Crystal record: TaNbRu3 (Cmmm)

This crystal was derived from Ta2Ru3 (I4/mmm; itself a constructed crystal) by replacing 50% of the Ta by Nb in an ordered pattern, then rearranging the Nb and Ta atoms into a pattern of space group Cmmm.

How was it computed?
The geometry is from r2SCAN (VASP, 450 eV cutoff) under symmetry constraints. Values from PBEsol (GPAW) follow a separate relaxation.

Computing times, on virtual CPUs of a shared AMD EPYC server
Method | k-points | One run
r2SCAN (VASP) | 8×8×8 | not given
r2SCAN (GPAW) | 8×8×8 | 18 min on 8 CPUs
PBEsol (GPAW) | 8×8×8 | 6.8 min on 8 CPUs
One run is the wall time to compute the 10-atom cell from scratch, at fixed geometry with those k-points, plus any analysis of its bands, orbitals and charges, which differs between methods.

The density of states is a broadened average over interpolated bands, and can be 20% or more from the value at the Fermi level itself. The k-mesh alone can make changes of about 3% in the density of states, so its trend here is hardly resolved.

Where are the atoms?
The crystal is orthorhombic (Cmmm). Its primitive cell in JSON:
{"lattice_angstrom": [[-3.1748, 3.1756, 0.0], [-3.1757, -3.1749, 0.0], [-1.5878, -1.5874, 7.767]], "species": ["Ru", "Ru", "Ru", "Ru", "Ru", "Ru", "Nb", "Nb", "Ta", "Ta"], "fractional": [[0.0, 0.0001, 0.9997], [0.5, 0.5001, 0.9997], [0.0, 0.8112, 0.3776], [0.5, 0.3109, 0.3783], [0.5, 0.6894, 0.6212], [0.0, 0.1891, 0.6219], [0.0, 0.6072, 0.7855], [0.0, 0.393, 0.2139], [0.5, 0.1053, 0.7893], [0.5, 0.8949, 0.2101]]}

What does the calculation predict?
Property | r2SCAN | PBEsol
Formation energy (eV/atom) | −0.241 | −0.147
Volume per atom (Å³) | 15.66 | 15.33
Density of states within 0.4 eV of E_F (states/eV per atom) | 0.63 | 0.74

It has no band gap in r2SCAN, and the states at the Fermi level are mainly Ru d.

What is known of its stability?
At 0 K, the machine-learned potential PET-MAD-S 1.6 finds no imaginary vibration in a supercell of 40 atoms.